Relaxed surfaces of LaIr2As2 (P4/nmm)

Miller indices refer to the conventional cell with roughly a = 4.3 Å, c = 9.9 Å. A slab's termination, or an adsorbate's site, needn't be the most stable one. Unless it was free, the lattice is the bulk crystal's, which may come from another functional.

A (100) slab (8 As, 8 Ir and 4 La atoms), relaxed in RPBE:
20
Lattice="4.3585 0 0 0 10.1643 0 0 0 22.1777" pbc="T T F"
As 3.269 5.082 7.546
As 1.09 9.062 7.723
Ir 1.09 6.311 7.835
La 1.09 2.555 7.987
Ir 3.269 10.118 8.191
Ir 3.269 3.936 9.92
La 3.269 7.526 9.863
As 1.09 5.097 9.953
Ir 1.09 0.032 10.055
As 3.269 1.439 10.137
As 1.09 8.726 12.041
Ir 3.269 10.132 12.122
As 3.269 5.068 12.224
La 1.09 2.638 12.315
Ir 1.09 6.228 12.257
Ir 1.09 0.046 13.987
La 3.269 7.61 14.191
Ir 3.269 3.853 14.343
As 3.269 1.103 14.454
As 1.09 5.082 14.632

A (100) slab with N added as an adsorbate (16 As, 16 Ir, 8 La and 1 N atoms), relaxed in RPBE with the first 20 atoms held:
41
Lattice="8.7169 0 0 0 10.1643 0 0 0 22.1777" pbc="T T F"
As 3.269 5.082 6.296
As 7.627 5.082 6.296
As 1.09 9.062 6.473
As 5.448 9.062 6.473
Ir 1.09 6.311 6.585
Ir 5.448 6.311 6.585
La 1.09 2.555 6.737
La 5.448 2.555 6.737
Ir 3.269 10.118 6.941
Ir 7.627 10.118 6.941
La 3.269 7.526 8.613
La 7.627 7.526 8.613
Ir 3.269 3.936 8.67
Ir 7.627 3.936 8.67
As 1.09 5.097 8.703
As 5.448 5.097 8.703
Ir 1.09 0.032 8.805
Ir 5.448 0.032 8.805
As 3.269 1.439 8.887
As 7.627 1.439 8.887
As 5.448 8.736 10.843
As 1.09 8.758 10.768
Ir 3.285 10.138 10.875
Ir 7.611 10.138 10.875
La 5.448 2.621 11.015
As 3.261 5.015 11.009
As 7.635 5.015 11.009
Ir 5.448 6.22 10.969
Ir 1.09 6.269 10.962
La 1.09 2.626 11.091
Ir 1.09 0.055 12.718
Ir 5.448 0.148 12.739
La 3.17 7.5 12.976
La 7.727 7.5 12.976
Ir 3.357 3.717 13.111
Ir 7.54 3.717 13.111
N 1.09 6.327 13.142
As 3.243 1.102 13.252
As 7.653 1.102 13.252
As 5.448 5.151 13.391
As 1.09 4.528 13.827

A (100) slab with N added as an adsorbate (16 As, 16 Ir, 8 La and 1 N atoms), relaxed in RPBE with the first 20 atoms held:
41
Lattice="8.7169 0 0 0 10.1643 0 0 0 22.1777" pbc="T T F"
As 3.269 5.082 6.296
As 7.627 5.082 6.296
As 1.09 9.062 6.473
As 5.448 9.062 6.473
Ir 1.09 6.311 6.585
Ir 5.448 6.311 6.585
La 1.09 2.555 6.737
La 5.448 2.555 6.737
Ir 3.269 10.118 6.941
Ir 7.627 10.118 6.941
La 3.269 7.526 8.613
La 7.627 7.526 8.613
Ir 3.269 3.936 8.67
Ir 7.627 3.936 8.67
As 1.09 5.097 8.703
As 5.448 5.097 8.703
Ir 1.09 0.032 8.805
Ir 5.448 0.032 8.805
As 3.269 1.439 8.887
As 7.627 1.439 8.887
As 1.09 8.658 10.756
Ir 3.218 0.022 10.877
Ir 7.678 0.022 10.877
As 5.448 8.787 10.882
La 1.09 2.661 11.005
La 5.448 2.659 11.002
As 3.307 5.086 10.989
As 7.589 5.085 10.989
Ir 1.09 6.136 11.048
Ir 5.448 6.278 10.975
Ir 5.448 0.248 12.706
Ir 1.09 10.072 12.772
As 3.198 1.223 13.123
As 7.698 1.223 13.123
Ir 3.384 3.84 13.111
Ir 7.512 3.839 13.111
As 1.09 4.855 13.329
La 3.024 7.573 13.258
La 7.871 7.573 13.258
As 5.448 5.251 13.408
N 1.089 8.465 14.014

A (100) slab (16 As, 16 Ir and 8 La atoms), relaxed in RPBE with the first 20 atoms held:
40
Lattice="8.7169 0 0 0 10.1643 0 0 0 22.1777" pbc="T T F"
As 3.269 5.082 6.296
As 7.627 5.082 6.296
As 1.09 9.062 6.473
As 5.448 9.062 6.473
Ir 1.09 6.311 6.585
Ir 5.448 6.311 6.585
La 1.09 2.555 6.737
La 5.448 2.555 6.737
Ir 3.269 10.118 6.941
Ir 7.627 10.118 6.941
La 3.269 7.526 8.613
La 7.627 7.526 8.613
Ir 3.269 3.936 8.67
Ir 7.627 3.936 8.67
As 1.09 5.097 8.703
As 5.448 5.097 8.703
Ir 1.09 0.032 8.805
Ir 5.448 0.032 8.805
As 3.269 1.439 8.887
As 7.627 1.439 8.887
As 1.09 8.718 10.79
As 5.448 8.734 10.798
Ir 3.269 10.136 10.874
Ir 7.627 10.136 10.874
As 3.273 5.062 10.978
As 7.623 5.062 10.978
Ir 1.09 6.218 11.024
Ir 5.448 6.235 10.997
La 1.09 2.631 11.068
La 5.448 2.635 11.056
Ir 1.09 0.039 12.735
Ir 5.448 0.064 12.743
La 3.275 7.619 12.938
La 7.622 7.619 12.938
Ir 3.304 3.849 13.099
Ir 7.592 3.849 13.099
As 3.261 1.106 13.209
As 7.635 1.106 13.209
As 1.09 5.047 13.374
As 5.448 5.149 13.403

A (100) slab with O added as an adsorbate (16 As, 16 Ir, 8 La and 1 O atoms), relaxed in RPBE with the first 20 atoms held:
41
Lattice="8.7169 0 0 0 10.1643 0 0 0 22.1777" pbc="T T F"
As 3.269 5.082 6.296
As 7.627 5.082 6.296
As 1.09 9.062 6.473
As 5.448 9.062 6.473
Ir 1.09 6.311 6.585
Ir 5.448 6.311 6.585
La 1.09 2.555 6.737
La 5.448 2.555 6.737
Ir 3.269 10.118 6.941
Ir 7.627 10.118 6.941
La 3.269 7.526 8.613
La 7.627 7.526 8.613
Ir 3.269 3.936 8.67
Ir 7.627 3.936 8.67
As 1.09 5.097 8.703
As 5.448 5.097 8.703
Ir 1.09 0.032 8.805
Ir 5.448 0.032 8.805
As 3.269 1.439 8.887
As 7.627 1.439 8.887
As 5.448 8.692 10.767
Ir 1.09 6.266 10.949
As 1.09 8.769 10.885
Ir 3.27 10.163 10.872
Ir 7.626 10.163 10.872
La 5.448 2.617 11.029
La 1.089 2.664 11.019
As 3.241 5.093 10.987
As 7.655 5.093 10.987
Ir 5.448 6.159 11.058
Ir 5.448 0.01 12.733
Ir 1.089 0.21 12.744
As 3.315 1.212 13.128
As 7.58 1.212 13.128
Ir 3.121 3.845 13.099
Ir 7.775 3.845 13.099
La 3.523 7.65 13.219
La 7.374 7.65 13.222
As 5.448 4.834 13.31
As 1.089 5.322 13.412
O 5.448 8.231 14.144

A (100) slab with O added as an adsorbate (16 As, 16 Ir, 8 La and 1 O atoms), relaxed in RPBE with the first 20 atoms held:
41
Lattice="8.7169 0 0 0 10.1643 0 0 0 22.1777" pbc="T T F"
As 3.269 5.082 6.296
As 7.627 5.082 6.296
As 1.09 9.062 6.473
As 5.448 9.062 6.473
Ir 1.09 6.311 6.585
Ir 5.448 6.311 6.585
La 1.09 2.555 6.737
La 5.448 2.555 6.737
Ir 3.269 10.118 6.941
Ir 7.627 10.118 6.941
La 3.269 7.526 8.613
La 7.627 7.526 8.613
Ir 3.269 3.936 8.67
Ir 7.627 3.936 8.67
As 1.09 5.097 8.703
As 5.448 5.097 8.703
Ir 1.09 0.032 8.805
Ir 5.448 0.032 8.805
As 3.269 1.439 8.887
As 7.627 1.439 8.887
Ir 1.09 6.493 10.758
Ir 3.291 0.001 10.895
Ir 7.606 0.001 10.895
As 5.448 8.742 10.873
As 1.09 8.884 10.862
La 5.448 2.674 11.042
As 3.21 5.094 11.004
As 7.686 5.094 11.004
Ir 5.448 6.231 10.993
La 1.09 2.674 11.142
Ir 5.448 0.188 12.719
Ir 1.09 0.178 12.782
Ir 3.235 3.824 13.115
Ir 7.661 3.824 13.115
La 3.01 7.373 13.086
La 7.886 7.373 13.086
As 3.27 1.205 13.289
As 7.627 1.205 13.289
As 5.448 5.114 13.348
As 1.09 4.456 14.129
O 1.09 6.472 14.095
